Relaxed crystal structures

TiCrAs2 (P-3m1), relaxed in PBEsol:
{"group": "P-3m1", "cell": {"a": 3.598, "c": 5.798}, "sites": [["Cr", "1a", 0, 0, 0], ["Ti", "1b", 0, 0, 0.5], ["As", "2d", "1/3", "2/3", 0.2342]]}

TiCrAs2 (P-6m2), relaxed in PBEsol:
{"group": "P-6m2", "cell": {"a": 3.647, "c": 22.397}, "sites": [["As", "1c", "1/3", "2/3", 0], ["Cr", "2g", 0, 0, 0.0587], ["As", "2i", "2/3", "1/3", 0.1178], ["Cr", "2g", 0, 0, 0.1763], ["As", "2h", "1/3", "2/3", 0.2362], ["Ti", "2g", 0, 0, 0.306], ["As", "2i", "2/3", "1/3", 0.3682], ["Ti", "2h", "1/3", "2/3", 0.4299], ["As", "1b", 0, 0, 0.5]]}
